Relaxed structures from a DFT study of the aqueous oxidation of the Si-H bond of Si(OH)2F-H by HO2⁻; 3 further explicit waters, multistep oxidation

They can include metastable forms and fragments. Learned potentials proposed many of the starting structures.

The reactants' complex (1 F, 10 H, 7 O and 1 Si atoms, charge -1, singlet), relaxed in B3LYP-D4 in a continuum of water:
19
pbc="F F F"
O -2.093 -1.254 -0.812
Si -1.196 -1.44 0.557
O 0.286 -0.886 0.408
F -1.994 -0.614 1.726
H -1.319 -2.845 0.989
O -0.543 0.458 -2.335
O 0.778 -0.039 -2.025
O 2.377 -1.941 1.702
O 0.754 1.629 1.168
O -0.499 2.741 -0.965
H -1.692 -0.628 -1.463
H 0.657 -0.399 -1.085
H -0.551 1.356 -1.887
H 1.589 -1.58 1.209
H 2.501 -2.834 1.349
H 0.312 1.777 2.017
H 0.578 0.67 0.944
H 0.089 3.408 -1.349
H -0.032 2.419 -0.148

The products' complex (1 F, 10 H, 7 O and 1 Si atoms, charge -1, singlet), relaxed in B3LYP-D4 in a continuum of water:
19
pbc="F F F"
O -1.804 1.314 1.116
Si -0.231 1.204 0.661
O -0.107 1.923 -0.815
F 0.488 2.25 1.697
H -0.453 -1.569 0.767
O 0.431 -0.228 0.769
O -3.312 -0.892 0.586
O -1.049 -2.385 0.718
O 2.196 1.378 -2.186
O 2.432 -0.916 -0.759
H -2.392 0.547 0.899
H 0.728 1.768 -1.324
H -3.638 -0.916 -0.326
H -2.556 -1.537 0.608
H -0.949 -2.829 1.574
H 2.908 1.991 -1.95
H 2.408 0.535 -1.704
H 3.221 -0.977 -0.2
H 1.678 -0.662 -0.134

An intermediate (1 F, 10 H, 7 O and 1 Si atoms, charge -1, singlet), relaxed in B3LYP-D4 in a continuum of water:
19
pbc="F F F"
O 1.674 -2.157 -1.877
Si 1.829 -0.755 -0.957
O 1.06 0.6 -1.568
F 3.277 -0.364 -1.789
H 2.56 -0.679 0.34
O -0.769 -1.704 -0.466
O 0.463 -1.25 0.171
O -1.657 0.831 -0.873
O -0.157 0.003 2.46
O -1.894 1.903 1.598
H 0.853 -2.634 -1.679
H 0.127 0.735 -1.308
H 0.103 -0.455 1.613
H -1.24 -0.85 -0.641
H -2.367 1.09 -1.478
H 0.673 0.343 2.826
H -1.232 1.271 1.985
H -1.475 2.775 1.655
H -1.827 1.298 -0.013
